Relaxed point defects in LaSi2 (I41/amd)

Each is one defect in a periodic cell, named by the atoms that it adds and removes. Nearby atoms may have rearranged, and its site needn't be the most stable one. Unless it was free, the lattice is the bulk crystal's, which may come from another functional.

One Si vacancy (La18Si35), relaxed in r2SCAN:
53
Lattice="6.5718 6.5718 6.8328 6.5718 -6.5718 6.8328 26.2873 0 13.6656" pbc="T T T"
La 0 0 0
Si 2.228 0 2.237
Si 6.572 0 4.569
Si 8.801 0 5.66
La 10.928 -2.176 6.846
La 10.928 2.176 6.846
Si 13.144 0 7.897
Si 8.767 -4.385 8.005
Si 8.747 0 8.001
Si 8.767 4.385 8.005
Si 8.757 -2.189 9.088
Si 13.144 -2.089 9.099
Si 13.144 2.089 9.099
Si 8.757 2.189 9.088
La 10.964 -4.381 10.251
La 15.324 -4.381 10.251
La 10.959 0 10.264
La 15.329 0 10.264
La 19.716 0 10.27
La 10.964 4.381 10.251
La 15.324 4.381 10.251
Si 13.144 -2.204 11.437
Si 17.531 -2.208 11.423
Si 13.144 2.204 11.437
Si 17.531 2.208 11.423
Si 19.716 -2.263 12.508
Si 15.341 -2.186 12.503
Si 15.341 2.186 12.503
Si 19.716 2.263 12.508
La 17.547 0 13.645
La 21.884 0 13.645
Si 24.092 -2.186 14.837
Si 24.092 2.186 14.837
Si 19.716 -2.253 14.857
Si 19.716 2.253 14.857
Si 24.102 -4.383 15.921
Si 19.716 0 15.893
Si 24.059 0 15.902
Si 24.102 4.383 15.921
La 26.287 -2.163 17.065
La 26.287 2.163 17.065
Si 24.185 0 18.242
Si 28.39 0 18.242
Si 28.472 -4.364 18.256
Si 28.472 4.364 18.256
Si 30.662 -4.385 19.336
Si 30.63 0 19.325
Si 30.662 4.385 19.336
La 28.503 -2.176 20.512
La 32.859 -2.179 20.501
La 28.503 2.176 20.512
La 32.859 2.179 20.501
Si 30.684 0 21.667
